Relaxed structures: amorphous Al41Hf36Si23 oxide

A learned potential made each cell by melting and quenching, and DFT then relaxed it at 0 K.

A cell of the glass, with its volume free (Al16Hf13O66Si8), relaxed in r2SCAN+rVV10:
103
Lattice="10.5662 0 0 0 10.5662 0 0 0 10.5662" pbc="T T T"
Si 2.536 1.378 0.008
O 1.138 7.318 0.039
O 6.302 1.851 0.246
Al 8.109 1.508 0.515
O 5.4 4.403 0.53
O 10.274 5.011 0.507
O 3.635 6.455 0.485
Hf 4.949 8.152 0.591
O 8.764 10.412 0.623
O 1.302 0.16 0.656
O 9.4 2.735 0.72
O 1.532 2.517 0.753
O 7.833 5.093 0.793
Al 4.804 2.676 1.045
Al 10.346 6.89 1.128
O 3.62 1.006 1.204
O 7.142 8.695 1.458
Al 4.258 5.491 1.843
O 10.384 8.559 1.888
O 3.667 3.806 2.009
O 5.611 6.641 2.05
Hf 9.051 4.253 2.243
Hf 1.033 1.264 2.423
O 7.918 1.294 2.41
O 4.748 9.094 2.472
Hf 8.45 9.795 2.561
O 5.371 1.829 2.686
O 9.907 6.086 2.663
O 2.096 9.916 2.988
O 7.313 3.696 3.06
Si 0.71 9.107 3.145
Hf 3.999 0.252 3.167
Si 6.84 2.183 3.299
O 10.5 2.793 3.261
O 3.333 6.196 3.253
O 10.309 10.446 3.433
Hf 6.245 7.882 3.462
O 2.539 1.83 3.559
Al 3.187 3.502 3.665
O 8.298 7.892 3.822
O 7.008 10.036 3.961
O 1.744 4.401 4.231
O 0.83 7.864 4.164
O 9.52 4.616 4.53
Si 0.308 3.72 4.601
O 4.582 3.66 4.623
O 5.844 6.544 4.742
Hf 9.685 6.681 4.728
O 6.861 1.773 4.889
Hf 2.453 6.659 4.881
O 4.795 0.167 4.962
Al 5.269 5.047 5.33
Si 6.355 0.005 5.412
O 3.118 8.379 5.683
O 0.764 6.021 6.005
O 6.429 8.948 6.031
O 2.352 0.395 6.094
O 0.448 3.123 6.109
O 3.753 5.667 6.19
O 8.278 6.319 6.247
O 9.57 8.544 6.158
O 6.465 4.381 6.385
Al 6.639 2.593 6.503
Al 7.918 8.027 6.496
Si 2.981 9.593 6.741
O 6.755 0.657 6.938
O 8.276 3.036 7.148
O 10.157 0.637 7.213
Hf 1.432 1.618 7.294
Al 7.973 4.854 7.283
Al 10.382 9.437 7.402
O 2.545 3.294 7.496
Hf 0.96 4.751 7.615
O 4.317 9.965 7.613
Si 3.939 6.182 7.737
O 1.616 9.188 7.716
O 5.326 2.47 7.775
O 4.906 7.387 7.847
Al 5.737 8.859 7.836
Al 9.178 1.867 8.056
O 7.521 8.389 8.145
O 2.378 6.434 8.22
O 9.681 5.218 8.255
Al 3.993 3.365 8.472
O 0.041 2.736 8.734
O 4.466 4.992 8.67
Hf 5.969 1.001 9.008
O 7.366 4.992 9.022
O 2.118 0.83 9.064
O 10 9.207 9.105
O 8.006 1.24 9.205
O 1.606 4.569 9.61
O 5.992 9.605 9.621
O 3.852 2.391 9.945
Al 8.948 5.478 9.883
Hf 1.456 9.241 9.876
Al 2.292 6.136 10.012
Hf 8.097 8.811 10.042
O 6.257 6.952 10.165
O 3.347 8.935 10.234
Al 0.354 3.456 10.384
Si 6.495 5.364 10.416
O 9.057 7.145 10.473

A cell of the glass, with its volume free (Al16Hf13O66Si8), relaxed in r2SCAN+rVV10:
103
Lattice="10.5507 0 0 0 10.5507 0 0 0 10.5507" pbc="T T T"
O 10.515 2.857 0.003
Al 0.494 7.935 0.105
Hf 3.447 0.874 0.152
O 5.827 1.17 0.197
Hf 0.855 4.641 0.441
O 9.116 7.631 0.386
O 7.652 9.783 0.516
O 9.471 5.136 0.775
Al 5.934 9.294 0.869
Al 0.313 0.654 1.088
O 4.298 9.931 1.051
Si 6.751 4.981 1.165
O 5.193 5.559 1.292
O 0.346 9.389 1.349
O 1.925 1.349 1.377
O 4.159 2.504 1.451
O 6.702 3.392 1.511
O 0.727 6.737 1.502
Si 5.747 2.085 1.565
Al 9.413 6.526 1.85
O 3.319 7.11 1.908
O 1.328 4.089 2.224
Hf 8.788 9.51 2.268
O 7.609 5.746 2.373
O 9.754 0.869 2.486
O 6.666 8.758 2.452
Si 4.275 6.045 2.611
Hf 2.634 2.818 2.831
O 5.928 1.194 2.902
O 9.565 7.796 3.036
Hf 1.334 8.179 3.079
O 3.798 4.708 3.339
O 2.5 9.77 3.506
O 5.359 6.797 3.587
O 1.296 1.784 3.916
Si 6.189 8.241 3.901
Al 10.014 1.884 4.048
Al 7.062 5.683 4.115
O 8.453 2.766 4.205
O 8.303 9.901 4.165
Al 4.98 0.621 4.305
O 2.131 7.075 4.41
O 3.95 2.387 4.468
O 6.082 4.223 4.582
O 0.349 9.156 4.699
O 5.503 9.427 4.725
O 7.273 7.408 4.753
Hf 1.754 0.176 5.085
Al 6.915 2.684 5.076
Al 4.289 4.227 5.086
O 8.51 5.453 5.092
Si 9.478 9.797 5.277
O 10.068 0.753 5.435
O 0.047 3.358 5.39
O 2.505 4.591 5.476
O 5.956 1.343 5.649
Al 9.023 3.896 5.564
O 3.797 0.205 5.714
Al 2.639 6.317 5.816
O 4.408 6.189 5.994
Al 1.445 3.524 6.35
Al 4.164 1.846 6.471
O 7.755 3.196 6.592
Hf 8.324 7.033 6.582
O 8.935 8.989 6.57
O 2.308 2.022 6.66
O 4.467 3.58 6.823
O 10.165 6.24 6.803
Hf 5.403 9.82 6.987
O 6.189 7.94 7.079
O 1.417 10.277 7.053
O 6.727 5.606 7.16
Si 5.385 6.539 7.26
O 1.941 6.922 7.371
O 3.916 8.885 7.815
O 1.449 4.454 7.883
Si 0.703 5.914 7.923
O 4.879 1.034 8.013
O 0.013 1.92 8.129
Al 1.637 1.244 8.171
Hf 1.975 8.867 8.297
Hf 7.328 4.062 8.382
O 7.011 10.299 8.408
O 9.113 4.721 8.616
O 4.554 6.053 8.587
O 8.299 7.343 8.609
Hf 3.793 3.987 8.791
Al 6.363 1.357 9.065
O 0.03 8.806 9.106
O 8.034 2.216 9.196
O 2.786 2.375 9.237
O 5.619 3.252 9.22
Hf 8.587 9.219 9.325
O 2.123 0.038 9.45
Si 9.671 1.989 9.46
O 0.344 6.265 9.485
Al 8.895 6.075 9.804
O 2.276 7.988 10.142
O 9.747 0.511 10.193
O 7.198 5.347 10.213
O 2.849 5.051 10.29
Hf 3.929 6.948 10.447
O 5.582 7.955 10.383
